Relaxed point defects in Hf2BeCo3 (R-3m)

Each is one defect in a periodic cell, named by the atoms that it adds and removes. Nearby atoms may have rearranged, and its site needn't be the most stable one. Unless it was free, the lattice is the bulk crystal's, which may come from another functional.

One Hf vacancy (Be8Co24Hf15, net moment 23.4 μB), relaxed in r2SCAN:
47
Lattice="-4.8495 2.7999 7.8031 -4.8495 -2.7999 -7.8031 0 -5.5997 7.8031" pbc="T T T"
Be -4.85 -2.8 -7.765
Co -4.85 -7.016 -1.912
Co -8.501 -0.692 -1.912
Co -1.198 -0.692 -1.912
Hf -4.85 -2.8 -1.034
Be -7.262 -4.193 0.005
Be -2.437 -4.193 0.005
Be -4.85 -0.014 0.005
Hf -4.85 -5.46 0.658
Hf -7.154 -1.47 0.658
Hf -2.545 -1.47 0.658
Co -6.04 -3.487 1.987
Co -3.659 -3.487 1.987
Co -4.85 -1.426 1.987
Hf -4.85 -6.077 3.628
Hf -7.688 -1.161 3.628
Hf -2.011 -1.161 3.628
Be -4.85 -2.8 3.903
Hf -7.181 -4.146 4.341
Hf -2.519 -4.146 4.341
Hf -4.85 -0.108 4.341
Co -6.147 -6.233 5.907
Co -3.552 -6.233 5.907
Co -4.85 -4.196 5.879
Co -8.472 -2.207 5.907
Co -1.227 -2.207 5.907
Co -6.059 -2.102 5.879
Co -3.64 -2.102 5.879
Co -7.174 0.041 5.907
Co -2.525 0.041 5.907
Hf -7.302 -4.216 7.294
Hf -2.397 -4.216 7.294
Hf -4.85 0.033 7.294
Hf -4.85 -2.8 8.324
Co -8.487 -4.9 9.723
Co -1.212 -4.9 9.723
Co -4.85 1.401 9.723
Co -6.066 -4.886 9.779
Co -3.633 -4.886 9.779
Co -7.265 -2.81 9.779
Co -2.435 -2.81 9.779
Co -6.048 -0.703 9.779
Co -3.651 -0.703 9.779
Hf -4.85 -2.8 11.255
Be -7.174 -4.142 11.762
Be -2.525 -4.142 11.762
Be -4.85 -0.116 11.762

One Co vacancy (Be8Co23Hf16, net moment 19.8 μB), relaxed in r2SCAN:
47
Lattice="-4.8495 2.7999 7.8031 -4.8495 -2.7999 -7.8031 0 -5.5997 7.8031" pbc="T T T"
Be -4.848 -2.8 -7.801
Co -3.635 -2.102 -5.831
Hf -4.891 -2.802 -3.404
Co -6.056 -4.9 -1.957
Co -3.605 -0.716 -1.952
Co -1.245 -0.716 -1.952
Co -6.056 -0.7 -1.945
Hf -4.891 -2.798 -0.498
Be -7.274 -4.186 0.001
Be -4.851 0 0.002
Hf -4.833 -5.594 0.513
Hf -2.425 -1.381 0.469
Hf -7.274 -1.398 0.559
Co -6.058 -7.699 1.946
Co -3.635 -3.498 1.93
Co -2.425 -5.6 1.951
Co -6.058 -3.501 1.956
Co -4.85 -1.4 1.951
Co 0 -1.4 1.951
Co -6.064 0.698 1.972
Hf -2.425 -1.402 3.342
Hf -4.833 -5.605 3.389
Hf -7.274 -1.419 3.432
Be -2.425 -6.946 3.891
Be -4.848 -2.8 3.899
Be -0.002 -2.8 3.899
Be -2.425 1.386 3.901
Hf -7.274 -4.23 4.391
Hf -2.425 -4.176 4.404
Hf -4.808 -0.002 4.4
Co -3.643 -2.1 5.846
Co -4.85 -4.2 5.852
Co 0 -4.2 5.852
Co -8.454 -2.084 5.854
Co -6.095 -2.084 5.854
Co -2.425 0 5.852
Co -3.643 2.1 5.859
Hf -7.274 -4.224 7.301
Hf -2.425 -4.17 7.314
Hf -4.808 0.002 7.305
Be -7.274 -1.454 7.813
Hf -4.866 -2.794 8.316
Co -3.641 -4.899 9.749
Co -6.064 -0.698 9.733
Co -2.425 -2.8 9.754
Co -3.641 -0.701 9.759
Hf -4.866 -2.805 11.192

One Be vacancy (Be7Co24Hf16, net moment 21.6 μB), relaxed in r2SCAN:
47
Lattice="-4.8495 2.7999 7.8031 -4.8495 -2.7999 -7.8031 0 -5.5997 7.8031" pbc="T T T"
Co -4.85 -4.187 -5.841
Co -6.051 -2.106 -5.841
Co -3.648 -2.106 -5.841
Be -2.425 -1.4 -3.902
Hf -4.85 -2.8 -3.382
Hf -4.85 -2.8 -0.503
Be -2.425 -4.2 0
Be -4.85 0 0
Hf -4.85 -5.597 0.523
Hf -7.272 -1.401 0.523
Hf -2.427 -1.401 0.523
Co -7.268 -5.603 1.948
Co -2.431 -5.603 1.948
Co -8.486 -3.493 1.948
Co -6.063 -3.5 1.947
Co -3.636 -3.5 1.947
Co -1.213 -3.493 1.948
Co -4.85 -1.399 1.947
Co -6.068 0.696 1.948
Co -3.631 0.696 1.948
Hf -4.85 -5.594 3.406
Hf -7.269 -1.403 3.406
Hf -2.43 -1.403 3.406
Be -4.85 -2.8 3.902
Be 0 -2.8 3.902
Be -2.425 1.4 3.902
Hf -7.269 -4.197 4.397
Hf -2.43 -4.197 4.397
Hf -4.85 -0.006 4.397
Co -6.068 -6.296 5.855
Co -3.631 -6.296 5.855
Co -4.85 -4.201 5.856
Co -8.486 -2.107 5.855
Co -6.063 -2.099 5.856
Co -3.636 -2.099 5.856
Co -1.213 -2.107 5.855
Co -7.268 0.003 5.855
Co -2.431 0.003 5.855
Hf -7.272 -4.198 7.281
Hf -2.427 -4.198 7.281
Hf -4.85 -0.003 7.281
Be -2.425 -1.4 7.803
Hf -4.85 -2.8 8.306
Hf -4.85 -2.8 11.186
Co -6.051 -3.494 13.644
Co -3.648 -3.494 13.644
Co -4.85 -1.413 13.644
